Relaxed structures: Ni(001) on MoN(0001) (δ-MoN structure)

The metal film is strained to fit the substrate, and the learned potential PET-MAD placed it. DFT then relaxed the substrate's upper half and the film's two nearest planes, with the rest of the film rigid.

The substrate's slab alone (48 Mo and 48 N atoms), relaxed in r2SCAN+rVV10:
96
Lattice="5.7234 0 0 -2.8617 14.8699 0 0 0 28.2212" pbc="T T F"
N 1.433 0.835 5.507
N 4.284 0.833 5.5
N 2.853 3.297 5.509
N 1.422 5.79 5.5
N 4.294 5.792 5.507
N -0.009 8.253 5.509
N -1.439 10.746 5.5
N 1.433 10.748 5.507
N 2.853 13.21 5.509
Mo 2.859 0.045 6.61
Mo 1.474 2.451 6.612
Mo 4.248 2.454 6.607
Mo -0.003 5.002 6.61
Mo -1.388 7.408 6.612
Mo 1.387 7.411 6.607
Mo 2.859 9.958 6.61
Mo -1.475 12.368 6.607
Mo 1.474 12.365 6.612
Mo 5.722 0 6.669
Mo 2.86 4.957 6.669
Mo -0.001 9.913 6.669
N 0.003 3.298 7.914
N 2.865 8.255 7.914
N 0.003 13.212 7.914
N 1.44 0.821 8.093
N 4.271 0.84 8.061
N 2.863 3.303 8.106
N 1.409 5.797 8.061
N 4.302 5.777 8.093
N 0.001 8.26 8.106
N 1.44 10.734 8.093
N -1.452 10.754 8.061
N 2.863 13.216 8.106
Mo 1.321 2.517 9.449
Mo 4.182 7.473 9.449
Mo 1.321 12.43 9.449
Mo 5.654 0.058 9.484
Mo 4.413 2.506 9.453
Mo 0.048 4.83 9.457
Mo 2.792 5.015 9.484
Mo 1.551 7.462 9.453
Mo 2.91 9.787 9.457
Mo -0.07 9.971 9.484
Mo -1.311 12.419 9.453
Mo 0.048 14.743 9.457
N 2.862 1.652 10.747
N 0 6.609 10.747
N 2.862 11.566 10.747
N 0 1.651 10.925
N 1.432 4.131 10.925
N 4.292 4.131 10.925
N 2.862 6.608 10.925
N -1.43 9.088 10.925
N 1.43 9.088 10.925
N 0 11.565 10.925
N -1.432 14.044 10.925
N 1.432 14.044 10.925
Mo 2.843 0.135 12.288
Mo 1.479 2.418 12.268
Mo 4.227 2.41 12.273
Mo 2.889 4.944 12.286
Mo -0.018 5.091 12.288
Mo -1.383 7.374 12.268
Mo 1.365 7.367 12.273
Mo 0.027 9.9 12.286
Mo 2.843 10.048 12.288
Mo -1.497 12.323 12.273
Mo 1.479 12.331 12.268
Mo -2.834 14.857 12.286
N 4.307 0.839 13.704
N -0.009 3.325 13.672
N 1.446 5.795 13.704
N 2.853 8.281 13.672
N -1.416 10.752 13.704
N -0.009 13.238 13.672
N 1.425 0.839 13.761
N 4.287 5.796 13.761
N 1.426 10.753 13.761
Mo 1.454 2.534 14.991
Mo -1.408 7.49 14.991
Mo 1.454 12.447 14.991
Mo 2.899 0.019 15.077
Mo 5.704 0.053 15.108
Mo 4.296 2.472 15.075
Mo 0.038 4.976 15.077
Mo 2.842 5.009 15.108
Mo 1.435 7.429 15.075
Mo 2.899 9.933 15.077
Mo -0.019 9.966 15.108
Mo -1.427 12.386 15.075
N 2.855 3.319 16.066
N -0.007 8.276 16.066
N 2.855 13.232 16.066
N 4.298 0.86 16.213
N 1.437 5.816 16.213
N -1.425 10.773 16.213

The strained film alone (56 Ni atoms), relaxed in r2SCAN+rVV10:
56
Lattice="5.7234 0 0 -2.8617 14.8699 0 0 0 28.2212" pbc="T T F"
Ni 0.057 0.758 18.191
Ni 2.305 1.82 18.191
Ni 4.554 2.882 18.191
Ni 1.079 3.944 18.191
Ni 3.327 5.007 18.191
Ni -0.148 6.069 18.191
Ni 2.101 7.131 18.191
Ni -1.374 8.193 18.191
Ni 0.874 9.255 18.191
Ni 3.123 10.317 18.191
Ni -0.352 11.38 18.191
Ni 1.896 12.442 18.191
Ni -1.579 13.504 18.191
Ni 0.67 14.566 18.191
Ni 1.794 0.227 19.86
Ni 4.042 1.289 19.86
Ni 0.567 2.351 19.86
Ni 2.816 3.413 19.86
Ni -0.659 4.476 19.86
Ni 1.59 5.538 19.86
Ni 3.838 6.6 19.86
Ni 0.363 7.662 19.86
Ni 2.612 8.724 19.86
Ni -0.863 9.786 19.86
Ni 1.385 10.848 19.86
Ni -2.09 11.911 19.86
Ni 0.159 12.973 19.86
Ni 2.407 14.035 19.86
Ni 0.056 0.757 21.622
Ni 2.304 1.819 21.622
Ni 4.553 2.882 21.622
Ni 1.078 3.944 21.622
Ni 3.326 5.006 21.622
Ni -0.149 6.068 21.622
Ni 2.1 7.13 21.622
Ni -1.375 8.192 21.622
Ni 0.873 9.254 21.622
Ni 3.122 10.316 21.622
Ni -0.353 11.379 21.622
Ni 1.895 12.441 21.622
Ni -1.58 13.503 21.622
Ni 0.669 14.565 21.622
Ni 1.793 0.226 23.355
Ni 4.042 1.288 23.355
Ni 0.567 2.35 23.355
Ni 2.815 3.413 23.355
Ni -0.66 4.475 23.355
Ni 1.589 5.537 23.355
Ni 3.837 6.599 23.355
Ni 0.362 7.661 23.355
Ni 2.611 8.723 23.355
Ni -0.864 9.785 23.355
Ni 1.384 10.848 23.355
Ni -2.091 11.91 23.355
Ni 0.158 12.972 23.355
Ni 2.407 14.034 23.355
